Relaxed structures from a DFT study of gaseous SiCl2(CO); name: carbonyldichlorosilicon

They can include metastable forms and fragments. An ion may have rearranged or come apart. Learned potentials proposed many of the starting structures.

The neutral form of SiCl2(CO) (1 C, 2 Cl, 1 O and 1 Si atoms, singlet), relaxed in ωB97X-D3(BJ):
5
pbc="F F F"
Si -1.029 -0.938 -0.417
Cl -1.97 0.445 0.834
Cl -0.628 0.267 -2.076
C 1.327 -0.071 0.617
O 2.299 0.297 1.041

The cation of SiCl2(CO) (1 C, 2 Cl, 1 O and 1 Si atoms, charge +1, doublet), relaxed in ωB97X-D3(BJ):
5
pbc="F F F"
Si 0.306 0.867 -0.217
Cl -0.457 1.585 1.467
Cl 2.183 0.23 -0.22
C -0.71 -0.892 -0.395
O -1.322 -1.789 -0.635

The anion of SiCl2(CO) (1 C, 2 Cl, 1 O and 1 Si atoms, charge -1, doublet), relaxed in ωB97X-D3(BJ):
5
pbc="F F F"
Si -0.746 -0.619 -0.238
Cl -1.894 0.825 0.916
Cl -0.398 0.558 -2.039
C 1.06 -0.028 0.562
O 1.977 -0.737 0.799

The neutral form of SiCl(CO) (1 C, 1 Cl, 1 O and 1 Si atoms, doublet), relaxed in ωB97X-D3(BJ):
4
pbc="F F F"
Si -0.375 -1.188 0.419
Cl -0.419 -1.072 -1.682
C 0.217 0.595 0.543
O 0.577 1.665 0.72

The cation of SiCl(CO) (1 C, 1 Cl, 1 O and 1 Si atoms, charge +1, singlet), relaxed in ωB97X-D3(BJ):
4
pbc="F F F"
Si -0.463 -1.464 0.327
Cl -0.483 -1.321 -1.647
C 0.298 0.869 0.587
O 0.648 1.916 0.734

The anion of SiCl(CO) (1 C, 1 Cl, 1 O and 1 Si atoms, charge -1, singlet), relaxed in ωB97X-D3(BJ):
4
pbc="F F F"
Si -0.291 -1.236 0.099
Cl -0.271 -0.561 -2.026
C 0.14 0.385 0.711
O 0.421 1.411 1.216
